Relaxed structures: Cmcm Zr3AlN(010) on P6422 TaSi2(10-10)

4 cells of Zr3AlN(010) on 4 of TaSi2(10-10), with [10-1] along [1-210]; the film is strained by +4.1% and −0.6% in the plane and −1.2% along its normal. The learned potential PET-MAD placed the film on the substrate, for up to three pairs of terminations. DFT then relaxed up to 6 Å on each side of the interface, with the rest of the substrate held and the rest of the film rigid, and the same atoms of each slab alone.

The interface (16 Al, 16 N, 72 Si, 36 Ta and 48 Zr atoms), relaxed in r2SCAN+rVV10:
188
Lattice="-9.5344 0 0 -4.7672 -13.1051 0 0 0 35.84" pbc="T T F"
Ta -11.917 -8.736 6.535
Ta -7.15 -8.736 6.535
Ta -7.15 -2.184 6.535
Ta -2.383 -2.184 6.535
Si -10.818 -13.044 6.843
Si -6.05 -13.044 6.843
Si -13.008 -10.981 6.847
Si -8.241 -10.981 6.847
Si -10.818 -6.492 6.843
Si -6.05 -6.492 6.843
Si -8.241 -4.428 6.847
Si -3.474 -4.428 6.847
Si -9.533 -8.734 7.487
Si -4.766 -8.734 7.487
Si -9.533 -2.182 7.487
Si -4.766 -2.182 7.487
Ta -10.735 -10.903 8.301
Ta -5.968 -10.903 8.301
Ta -8.334 -6.564 8.295
Ta -3.567 -6.564 8.295
Ta -10.735 -4.351 8.301
Ta -5.968 -4.351 8.301
Ta -8.334 -0.012 8.295
Ta -3.567 -0.012 8.295
Si -11.917 -8.735 9.123
Si -7.15 -8.735 9.123
Si -7.15 -2.182 9.123
Si -2.383 -2.182 9.123
Si -13.071 -10.918 9.67
Si -8.304 -10.918 9.67
Si -10.764 -6.557 9.665
Si -5.997 -6.557 9.665
Si -8.304 -4.365 9.67
Si -3.537 -4.365 9.67
Si -5.997 -0.004 9.665
Si -1.23 -0.004 9.665
Ta -9.535 -8.739 10.377
Ta -4.768 -8.739 10.377
Ta -9.535 -2.187 10.377
Ta -4.768 -2.187 10.377
Si -13.05 -13.102 10.998
Si -8.283 -13.102 10.998
Si -10.785 -10.925 11.002
Si -6.018 -10.925 11.002
Si -8.283 -6.549 10.998
Si -3.516 -6.549 10.998
Si -10.785 -4.372 11.002
Si -6.018 -4.372 11.002
Si -11.918 -8.737 11.645
Si -7.151 -8.737 11.645
Si -7.151 -2.184 11.645
Si -2.384 -2.184 11.645
Ta -13.11 -10.921 12.399
Ta -8.343 -10.921 12.399
Ta -10.726 -6.553 12.399
Ta -5.959 -6.553 12.399
Ta -8.343 -4.368 12.399
Ta -3.575 -4.368 12.399
Ta -5.959 0 12.399
Ta -1.192 0 12.399
Si -9.522 -2.182 13.078
Si -4.781 -8.75 13.19
Si -9.567 -8.749 13.168
Si -4.752 -2.185 13.181
Si -13.148 -13.103 13.771
Si -10.687 -10.941 13.825
Si -5.921 -10.927 13.84
Si -3.651 -6.569 13.826
Si -8.422 -6.544 13.807
Si -10.658 -4.376 13.79
Si -3.612 0.001 13.808
Si -5.893 -4.393 13.852
Ta -7.184 -8.735 14.446
Ta -11.953 -8.761 14.517
Ta -7.114 -2.181 14.471
Ta -2.356 -2.186 14.463
Si -8.439 -10.897 15.138
Si -10.741 -6.552 15.107
Si -3.622 -4.383 15.134
Si -13.203 -10.932 15.157
Si -5.918 -6.597 15.19
Si -8.344 -4.351 15.166
Si -5.808 -0.058 15.184
Si -1.085 -0.004 15.162
Si -9.482 -2.188 15.546
Si -4.812 -8.789 15.846
Si -9.593 -8.747 15.781
Si -4.691 -2.208 15.874
Ta -8.485 -6.506 16.444
Ta -10.685 -4.317 16.445
Ta -8.238 -0.078 16.398
Ta -8.229 -13.07 16.483
Ta -10.804 -11.005 16.544
Ta -3.59 -6.598 16.538
Ta -6.016 -10.979 16.631
Ta -5.932 -4.468 16.599
Si -7.271 -8.658 17.123
Si -6.963 -2.26 17.283
Si -2.3 -2.11 17.361
Si -11.871 -8.72 17.511
Si -3.383 -4.272 17.728
Si -8.539 -10.543 17.881
Si -10.905 -6.414 17.892
Si -9.451 -2.285 17.918
Si -13.165 -10.88 17.958
Si -5.095 -12.93 18.348
Si -6.782 -6.473 18.256
Si -9.812 -12.805 18.421
Zr -7.974 -4.123 19.235
Zr -4.211 -2.222 19.246
Zr -5.774 -8.83 19.335
Zr -9.165 -7.515 19.408
Zr -7.367 -0.746 19.428
Zr -10.822 -10.568 19.507
Zr -4.821 -5.439 19.539
Zr -7.308 -12.155 19.561
Zr -1.779 -4.778 20.127
Zr -12.374 -7.914 20.198
Zr -0.718 -1.585 20.425
Zr -4.237 -11.391 20.539
N -9.168 -5.657 20.733
N -6.286 -10.537 20.866
N -10.368 -8.811 20.874
N -4.946 -7.29 20.863
N -3.92 -3.962 20.933
N -8.056 -2.349 20.887
N -2.804 -0.774 20.88
N -11.712 -12.138 20.967
Zr -9.634 -12.978 21.411
Zr -8.297 -9.721 21.415
Zr -7.071 -6.454 21.367
Zr -6.014 -3.165 21.525
Zr -9.006 -3.9 22.18
Zr -3.001 -2.504 22.246
Zr -11.359 -10.317 22.345
Zr -5.262 -9.007 22.284
Zr -10.17 -7.063 22.264
Zr -4.044 -5.774 22.324
Zr -6.54 -12.341 22.389
Zr -7.83 -0.591 22.372
Al -8.949 -11.348 23.7
Al -4.183 -11.335 23.715
Al -7.743 -8.059 23.669
Al -2.951 -8.055 23.732
Al -6.572 -4.837 23.698
Al -1.763 -4.773 23.712
Al -0.637 -1.596 23.691
Al -5.373 -1.51 23.724
Zr -11.268 -12.315 25.106
Zr -6.62 -10.39 25.107
Zr -10.076 -9.039 25.106
Zr -5.428 -7.114 25.107
Zr -8.885 -5.763 25.106
Zr -4.237 -3.837 25.107
Zr -7.693 -2.487 25.106
Zr -3.045 -0.561 25.107
Zr -4.771 -12.99 25.991
Zr -3.579 -9.714 25.991
Zr -2.387 -6.438 25.991
Zr -1.196 -3.162 25.991
N -6.848 -12.183 26.555
N -11.042 -10.523 26.555
N -5.657 -8.907 26.555
N -9.85 -7.246 26.555
N -4.465 -5.631 26.555
N -8.658 -3.97 26.555
N -3.273 -2.354 26.555
N -7.467 -0.694 26.555
Zr -8.945 -11.35 27.021
Zr -7.753 -8.074 27.021
Zr -6.561 -4.798 27.021
Zr -5.369 -1.522 27.021
Zr -12.01 -12.004 27.983
Zr -5.876 -10.701 27.983
Zr -10.818 -8.727 27.983
Zr -4.685 -7.425 27.983
Zr -9.627 -5.451 27.983
Zr -3.493 -4.148 27.983
Zr -8.435 -2.175 27.983
Zr -2.301 -0.872 27.983
Al -9.541 -12.991 29.241
Al -8.349 -9.715 29.241
Al -7.157 -6.438 29.241
Al -5.966 -3.162 29.241
Al -4.775 -12.988 29.409
Al -3.583 -9.712 29.409
Al -2.392 -6.436 29.409
Al -1.2 -3.16 29.409

The strained slab of Cmcm Zr3AlN(010) alone (16 Al, 16 N and 48 Zr atoms), relaxed in r2SCAN+rVV10:
80
Lattice="-9.5344 0 0 -4.7672 -13.1051 0 0 0 23.04" pbc="T T F"
Zr -7.375 -12.012 6.601
Zr -10.561 -10.763 6.601
Zr -6.183 -8.736 6.601
Zr -9.37 -7.487 6.601
Zr -4.991 -5.46 6.601
Zr -8.178 -4.21 6.601
Zr -3.799 -2.184 6.601
Zr -6.986 -0.934 6.601
Zr -4.201 -11.388 7.492
Zr -3.009 -8.112 7.492
Zr -1.817 -4.835 7.492
Zr -0.625 -1.559 7.492
N -11.62 -12.206 7.864
N -6.316 -10.569 7.864
N -10.428 -8.93 7.864
N -5.124 -7.293 7.864
N -9.236 -5.654 7.864
N -3.932 -4.017 7.864
N -8.045 -2.378 7.864
N -2.74 -0.74 7.864
Zr -9.564 -13.026 8.524
Zr -8.372 -9.75 8.524
Zr -7.18 -6.474 8.524
Zr -5.988 -3.197 8.524
Zr -6.52 -12.365 9.372
Zr -11.415 -10.411 9.371
Zr -5.329 -9.088 9.372
Zr -10.224 -7.135 9.372
Zr -4.137 -5.812 9.372
Zr -9.032 -3.858 9.371
Zr -2.945 -2.536 9.372
Zr -7.84 -0.582 9.372
Al -4.201 -11.388 10.738
Al -3.009 -8.111 10.738
Al -1.817 -4.835 10.738
Al -0.625 -1.559 10.738
Al -8.967 -11.388 10.782
Al -7.776 -8.112 10.782
Al -6.584 -4.836 10.782
Al -5.392 -1.559 10.782
Zr -11.292 -12.351 12.153
Zr -6.644 -10.425 12.155
Zr -10.1 -9.075 12.153
Zr -5.452 -7.149 12.155
Zr -8.908 -5.798 12.153
Zr -4.26 -3.873 12.155
Zr -7.716 -2.522 12.153
Zr -3.068 -0.597 12.155
Zr -4.795 -13.026 13.038
Zr -3.603 -9.749 13.038
Zr -2.411 -6.473 13.038
Zr -1.219 -3.197 13.038
N -6.872 -12.219 13.603
N -11.066 -10.558 13.602
N -5.68 -8.942 13.603
N -9.874 -7.282 13.602
N -4.488 -5.666 13.603
N -8.682 -4.006 13.602
N -3.297 -2.39 13.603
N -7.49 -0.729 13.602
Zr -8.968 -11.386 14.069
Zr -7.776 -8.11 14.069
Zr -6.585 -4.833 14.069
Zr -5.393 -1.557 14.069
Zr -12.034 -12.039 15.03
Zr -5.9 -10.736 15.03
Zr -10.842 -8.763 15.03
Zr -4.708 -7.46 15.03
Zr -9.65 -5.487 15.03
Zr -3.516 -4.184 15.03
Zr -8.459 -2.21 15.03
Zr -2.325 -0.908 15.03
Al -9.564 -13.027 16.289
Al -8.373 -9.75 16.289
Al -7.181 -6.474 16.289
Al -5.989 -3.198 16.289
Al -4.799 -13.024 16.456
Al -3.607 -9.748 16.456
Al -2.415 -6.471 16.456
Al -1.223 -3.195 16.456

The interface (16 Al, 16 N, 72 Si, 36 Ta and 48 Zr atoms), relaxed in r2SCAN+rVV10:
188
Lattice="-9.5344 0 0 -4.7672 -13.1051 0 0 0 35.84" pbc="T T F"
Si -12.929 -10.701 6.574
Si -8.162 -10.701 6.574
Si -10.899 -6.762 6.578
Si -6.132 -6.762 6.578
Si -8.162 -4.148 6.574
Si -3.395 -4.148 6.574
Si -6.132 -0.209 6.578
Si -1.365 -0.209 6.578
Si -9.535 -8.736 7.001
Si -4.768 -8.736 7.001
Si -9.535 -2.184 7.001
Si -4.768 -2.184 7.001
Ta -13.17 -13.098 7.728
Ta -8.403 -13.098 7.728
Ta -10.665 -10.925 7.732
Ta -5.897 -10.925 7.732
Ta -8.403 -6.546 7.728
Ta -3.635 -6.546 7.728
Ta -10.665 -4.372 7.732
Ta -5.897 -4.372 7.732
Si -11.917 -8.735 8.353
Si -7.15 -8.735 8.353
Si -7.15 -2.183 8.353
Si -2.383 -2.183 8.353
Si -10.804 -13.087 9.159
Si -6.037 -13.087 9.159
Si -13.028 -10.936 9.158
Si -8.261 -10.936 9.158
Si -10.804 -6.534 9.159
Si -6.037 -6.534 9.159
Si -8.261 -4.384 9.158
Si -3.494 -4.384 9.158
Ta -9.537 -8.736 9.777
Ta -4.77 -8.736 9.777
Ta -9.537 -2.184 9.777
Ta -4.77 -2.184 9.777
Si -10.772 -10.9 10.433
Si -6.005 -10.9 10.433
Si -8.296 -6.571 10.43
Si -3.529 -6.571 10.43
Si -10.772 -4.348 10.433
Si -6.005 -4.348 10.433
Si -8.296 -0.019 10.43
Si -3.529 -0.019 10.43
Si -11.92 -8.736 11.047
Si -7.152 -8.736 11.047
Si -7.152 -2.183 11.047
Si -2.385 -2.183 11.047
Ta -13.11 -10.921 11.811
Ta -8.343 -10.921 11.811
Ta -10.726 -6.553 11.811
Ta -5.959 -6.553 11.811
Ta -8.343 -4.368 11.811
Ta -3.575 -4.368 11.811
Ta -5.959 0 11.811
Ta -1.192 0 11.811
Si -4.749 -8.738 12.539
Si -9.568 -2.191 12.54
Si -9.518 -8.734 12.551
Si -4.773 -2.186 12.551
Si -13.18 -13.1 13.231
Si -8.404 -6.559 13.223
Si -3.601 -6.56 13.195
Si -5.924 -4.366 13.201
Si -8.397 -13.094 13.257
Si -10.629 -10.941 13.264
Si -5.876 -10.944 13.277
Si -10.707 -4.395 13.268
Ta -7.207 -2.188 13.832
Ta -11.857 -8.729 13.854
Ta -7.112 -8.734 13.858
Ta -2.424 -2.197 13.905
Si -13.084 -10.915 14.492
Si -5.834 -6.587 14.504
Si -8.331 -10.935 14.563
Si -8.468 -4.38 14.557
Si -3.685 -4.379 14.582
Si -5.884 -0.02 14.636
Si -1.162 -0.032 14.626
Si -10.633 -6.549 14.655
Si -4.713 -8.802 15.097
Si -9.583 -2.23 15.056
Si -9.466 -8.722 15.172
Si -4.837 -2.174 15.164
Ta -13.103 -13.034 15.93
Ta -8.217 -6.556 15.909
Ta -3.567 -6.63 15.853
Ta -6.091 -4.384 15.864
Ta -10.596 -10.939 15.988
Ta -3.501 -0.019 15.963
Ta -5.832 -11.021 16.06
Ta -10.807 -4.369 16.055
Si -7.373 -2.169 16.478
Si -6.86 -8.752 16.741
Si -11.507 -8.533 16.796
Si -2.968 -2.487 16.775
Si -12.878 -10.718 17.1
Si -5.845 -6.524 17.287
Si -8.432 -10.877 17.428
Ta -0.835 -1.424 17.444
Si -4.049 -4.76 17.497
Si -8.823 -3.693 17.56
Ta -4.332 -8.573 17.72
Ta -9.136 -8.458 17.807
Ta -5.34 -2.399 17.799
Si -11.588 -12.489 18.074
Si -9.542 -5.906 18.118
Si -6.841 -12.38 18.229
Zr -11.927 -6.67 19.134
Zr -6.913 -4.806 19.245
Zr -8.025 -1.542 19.245
Zr -4.561 -11.43 19.318
Zr -10.957 -10.01 19.283
Zr -4.51 -0.078 19.297
Zr -6.175 -8.08 19.518
Zr -3.352 -3.274 19.486
Zr -9.982 -4.054 20.177
Zr -7.721 -10.639 20.266
Zr -8.964 -7.294 20.444
Zr -1.559 -0.822 20.394
N -9.769 -11.392 20.785
N -5.676 -9.894 20.788
N -11.068 -8.194 20.788
N -6.795 -6.439 20.833
N -2.536 -4.903 20.78
N -7.888 -3.271 20.788
N -9.047 -0.004 20.836
N -3.67 -1.552 20.862
Zr -11.789 -12.285 21.312
Zr -3.601 -8.959 21.28
Zr -4.651 -5.71 21.332
Zr -5.797 -2.436 21.27
Zr -5.33 -11.589 22.247
Zr -10.032 -9.657 22.217
Zr -11.233 -6.386 22.189
Zr -7.691 -4.989 22.22
Zr -8.838 -1.791 22.226
Zr -8.784 -12.928 22.252
Zr -6.544 -8.319 22.328
Zr -2.782 -3.12 22.307
Al -12.427 -10.624 23.597
Al -7.672 -10.631 23.64
Al -8.88 -7.328 23.623
Al -4.081 -7.348 23.619
Al -10.014 -4.102 23.64
Al -5.264 -4.064 23.612
Al -6.444 -0.807 23.61
Al -1.666 -0.794 23.635
Zr -13.55 -12.939 25.028
Zr -10.094 -11.588 25.03
Zr -5.207 -9.662 25.028
Zr -11.286 -8.312 25.03
Zr -6.399 -6.386 25.028
Zr -2.943 -5.036 25.03
Zr -7.591 -3.11 25.028
Zr -4.135 -1.759 25.03
Zr -7.053 -12.264 25.913
Zr -8.245 -8.988 25.913
Zr -9.436 -5.711 25.913
Zr -1.094 -2.435 25.913
N -9.13 -13.071 26.478
N -4.981 -11.455 26.477
N -10.322 -9.795 26.478
N -6.173 -8.179 26.477
N -11.514 -6.518 26.478
N -7.365 -4.903 26.477
N -3.171 -3.242 26.478
N -8.557 -1.626 26.477
Zr -12.418 -10.627 26.944
Zr -4.076 -7.351 26.944
Zr -5.268 -4.075 26.944
Zr -6.459 -0.799 26.944
Zr -9.35 -11.277 27.905
Zr -5.949 -9.974 27.905
Zr -10.542 -8.001 27.905
Zr -7.141 -6.698 27.905
Zr -2.199 -4.724 27.905
Zr -8.333 -3.422 27.905
Zr -3.391 -1.448 27.905
Zr -9.525 -0.145 27.905
Al -11.823 -12.263 29.163
Al -3.48 -8.987 29.163
Al -4.672 -5.711 29.163
Al -5.864 -2.434 29.163
Al -7.057 -12.266 29.331
Al -8.249 -8.989 29.331
Al -9.441 -5.713 29.331
Al -1.098 -2.437 29.331

The interface (16 Al, 16 N, 72 Si, 36 Ta and 48 Zr atoms), relaxed in r2SCAN+rVV10:
188
Lattice="-9.5344 0 0 -4.7672 -13.1051 0 0 0 35.84" pbc="T T F"
Si -12.929 -10.701 6.805
Si -8.162 -10.701 6.805
Si -10.899 -6.762 6.809
Si -6.132 -6.762 6.809
Si -8.162 -4.148 6.805
Si -3.395 -4.148 6.805
Si -6.132 -0.209 6.809
Si -1.365 -0.209 6.809
Si -9.535 -8.736 7.233
Si -4.768 -8.736 7.233
Si -9.535 -2.184 7.233
Si -4.768 -2.184 7.233
Ta -13.17 -13.098 7.96
Ta -8.403 -13.098 7.96
Ta -10.665 -10.925 7.964
Ta -5.897 -10.925 7.964
Ta -8.403 -6.546 7.96
Ta -3.635 -6.546 7.96
Ta -10.665 -4.372 7.964
Ta -5.897 -4.372 7.964
Si -11.917 -8.735 8.585
Si -7.15 -8.735 8.585
Si -7.15 -2.183 8.585
Si -2.383 -2.183 8.585
Si -10.804 -13.087 9.39
Si -6.037 -13.087 9.39
Si -13.028 -10.936 9.39
Si -8.261 -10.936 9.39
Si -10.804 -6.534 9.39
Si -6.037 -6.534 9.39
Si -8.261 -4.384 9.39
Si -3.494 -4.384 9.39
Ta -9.537 -8.736 10.008
Ta -4.77 -8.736 10.008
Ta -9.537 -2.184 10.008
Ta -4.77 -2.184 10.008
Si -10.772 -10.9 10.665
Si -6.005 -10.9 10.665
Si -8.296 -6.571 10.662
Si -3.529 -6.571 10.662
Si -10.772 -4.348 10.665
Si -6.005 -4.348 10.665
Si -8.296 -0.019 10.662
Si -3.529 -0.019 10.662
Si -11.92 -8.736 11.278
Si -7.152 -8.736 11.278
Si -7.152 -2.183 11.278
Si -2.385 -2.183 11.278
Ta -13.11 -10.921 12.043
Ta -8.343 -10.921 12.043
Ta -10.726 -6.553 12.043
Ta -5.959 -6.553 12.043
Ta -8.343 -4.368 12.043
Ta -3.575 -4.368 12.043
Ta -5.959 0 12.043
Ta -1.192 0 12.043
Si -9.526 -8.734 12.786
Si -4.778 -8.741 12.784
Si -9.533 -2.184 12.807
Si -4.767 -2.184 12.754
Si -13.182 -13.103 13.488
Si -8.415 -13.102 13.474
Si -10.673 -10.933 13.458
Si -5.928 -10.946 13.486
Si -8.371 -6.529 13.484
Si -3.63 -6.542 13.452
Si -10.652 -4.369 13.486
Si -5.885 -4.37 13.475
Ta -11.92 -8.738 14.068
Ta -7.152 -8.738 14.099
Ta -7.16 -2.184 14.071
Ta -2.373 -2.183 14.068
Si -13.212 -10.916 14.768
Si -8.41 -10.932 14.823
Si -10.623 -6.558 14.759
Si -5.895 -6.541 14.822
Si -8.364 -4.341 14.842
Si -3.582 -4.35 14.794
Si -5.949 -0.016 14.796
Si -1.167 -0.028 14.843
Si -4.764 -2.184 15.245
Si -9.537 -8.771 15.382
Si -4.768 -8.704 15.375
Si -9.534 -2.185 15.471
Ta -10.82 -10.919 16.121
Ta -3.481 -6.557 16.107
Ta -5.971 -10.913 16.164
Ta -8.334 -6.562 16.161
Ta -5.873 -4.327 16.206
Ta -3.653 -0.04 16.205
Ta -10.695 -4.368 16.262
Ta -8.37 -0.003 16.266
Si -7.155 -8.736 16.845
Si -11.922 -8.736 16.958
Si -7.214 -2.236 17.192
Si -2.313 -2.131 17.21
Si -13.256 -10.875 17.419
Si -10.599 -6.617 17.393
Si -6.124 -13 17.82
Si -8.155 -4.479 17.821
Si -3.459 -4.364 17.782
Ta -4.762 -2.181 17.81
Si -6.062 -0.002 17.781
Si -9.113 -11.306 17.916
Si -5.157 -6.159 17.921
Ta -9.521 -8.803 18.084
Ta -4.793 -8.671 18.063
Ta -9.53 -2.191 18.251
Al -7.261 -10.084 19.096
Al -7.034 -7.336 19.066
Al -3.723 -0.242 19.144
Al -13.276 -12.941 19.187
Al -10.538 -4.557 19.173
Al -5.778 -4.121 19.153
Al -12.287 -10.103 19.493
Al -11.38 -7.254 19.575
Zr -3.123 -2.864 20.466
Zr -6.351 -1.47 20.475
Zr -6.359 -12.631 20.71
Zr -9.858 -11.255 20.673
Zr -4.353 -6.181 20.666
Zr -7.912 -4.814 20.713
Zr -5.328 -9.362 20.913
Zr -8.889 -8.079 20.936
Zr -9.493 -2.15 21.43
Zr -12.968 -11.887 21.756
Zr -10.789 -5.54 21.788
Zr -11.879 -8.722 21.875
N -10.878 -12.805 22.048
N -3.352 -4.628 22.049
N -7.452 -2.956 22.012
N -2.013 -1.377 22.014
N -5.567 -11.179 22.219
N -9.752 -9.601 22.226
N -4.471 -7.836 22.211
N -8.656 -6.264 22.243
Zr -5.385 -3.785 22.592
Zr -4.081 -0.55 22.596
Zr -7.654 -10.397 22.759
Zr -6.566 -7.042 22.759
Zr -2.305 -3.118 23.45
Zr -7.158 -1.206 23.449
Zr -5.841 -13.001 23.574
Zr -10.692 -11.079 23.612
Zr -3.538 -6.359 23.61
Zr -8.377 -4.431 23.58
Zr -4.697 -9.673 23.704
Zr -9.53 -7.769 23.716
Al -13.071 -11.994 24.921
Al -11.88 -8.717 24.921
Al -10.688 -5.441 24.921
Al -9.496 -2.165 24.921
Al -8.306 -11.996 24.991
Al -7.114 -8.72 24.991
Al -5.922 -5.444 24.991
Al -4.73 -2.167 24.991
Zr -10.607 -12.973 26.406
Zr -6.007 -11.019 26.404
Zr -9.416 -9.697 26.406
Zr -4.815 -7.743 26.404
Zr -8.224 -6.421 26.406
Zr -3.623 -4.467 26.404
Zr -7.032 -3.144 26.406
Zr -2.432 -1.191 26.404
Zr -12.477 -10.355 27.145
Zr -11.286 -7.079 27.145
Zr -10.094 -3.802 27.145
Zr -8.902 -0.526 27.145
N -6.16 -12.83 27.879
N -10.458 -11.158 27.877
N -4.968 -9.554 27.879
N -9.267 -7.882 27.877
N -3.776 -6.277 27.879
N -8.075 -4.606 27.877
N -2.584 -3.001 27.879
N -6.883 -1.329 27.877
Zr -8.309 -11.994 28.328
Zr -7.118 -8.718 28.328
Zr -5.926 -5.441 28.328
Zr -4.734 -2.165 28.328
Zr -11.561 -12.586 29.163
Zr -5.057 -11.396 29.164
Zr -10.369 -9.31 29.163
Zr -3.865 -8.119 29.164
Zr -9.177 -6.034 29.163
Zr -2.673 -4.843 29.164
Zr -7.985 -2.758 29.163
Zr -1.481 -1.567 29.164

The strained slab of Cmcm Zr3AlN(010) alone (16 Al, 16 N and 48 Zr atoms), relaxed in r2SCAN+rVV10:
80
Lattice="-9.5344 0 0 -4.7672 -13.1051 0 0 0 23.04" pbc="T T F"
Al -7.616 -10.322 6.6
Al -6.437 -7.083 6.599
Al -5.232 -3.769 6.6
Al -4.054 -0.531 6.6
Al -12.341 -10.253 6.832
Al -11.247 -7.151 6.832
Al -9.957 -3.701 6.832
Al -8.864 -0.599 6.832
Zr -6.538 -12.63 8.005
Zr -9.9 -11.327 8.004
Zr -5.32 -9.345 8.004
Zr -8.734 -8.06 8.004
Zr -4.154 -6.078 8.005
Zr -7.516 -4.775 8.004
Zr -2.936 -2.792 8.004
Zr -6.351 -1.508 8.004
Zr -12.986 -11.978 8.943
Zr -10.602 -5.425 8.943
Zr -11.794 -8.703 9.04
Zr -9.411 -2.15 9.04
N -10.894 -12.802 9.411
N -5.543 -11.155 9.412
N -9.694 -9.534 9.43
N -4.359 -7.871 9.43
N -8.51 -6.249 9.411
N -3.16 -4.603 9.412
N -7.311 -2.981 9.43
N -1.975 -1.318 9.43
Zr -7.62 -10.339 9.995
Zr -6.434 -7.066 9.995
Zr -5.236 -3.787 9.995
Zr -4.051 -0.514 9.995
Zr -5.781 -12.935 10.888
Zr -10.656 -11.022 10.887
Zr -4.595 -9.677 10.888
Zr -9.459 -7.727 10.888
Zr -3.397 -6.382 10.888
Zr -8.272 -4.469 10.887
Zr -2.211 -3.125 10.888
Zr -7.075 -1.174 10.888
Al -12.985 -11.977 12.217
Al -11.793 -8.701 12.217
Al -10.601 -5.425 12.217
Al -9.409 -2.149 12.217
Al -8.219 -11.98 12.288
Al -7.027 -8.704 12.288
Al -5.836 -5.428 12.288
Al -4.644 -2.151 12.288
Zr -10.521 -12.957 13.702
Zr -5.92 -11.003 13.701
Zr -9.329 -9.681 13.702
Zr -4.729 -7.727 13.701
Zr -8.137 -6.404 13.702
Zr -3.537 -4.451 13.701
Zr -6.945 -3.128 13.702
Zr -2.345 -1.174 13.701
Zr -12.391 -10.339 14.441
Zr -11.199 -7.062 14.441
Zr -10.007 -3.786 14.441
Zr -8.815 -0.51 14.441
N -6.073 -12.814 15.175
N -10.372 -11.142 15.173
N -4.881 -9.537 15.175
N -9.18 -7.866 15.173
N -3.69 -6.261 15.175
N -7.988 -4.59 15.173
N -2.498 -2.985 15.175
N -6.796 -1.313 15.173
Zr -8.223 -11.978 15.625
Zr -7.031 -8.701 15.625
Zr -5.839 -5.425 15.625
Zr -4.647 -2.149 15.625
Zr -11.474 -12.57 16.459
Zr -4.97 -11.379 16.46
Zr -10.282 -9.294 16.459
Zr -3.778 -8.103 16.46
Zr -9.091 -6.018 16.459
Zr -2.587 -4.827 16.46
Zr -7.899 -2.741 16.459
Zr -1.395 -1.551 16.46
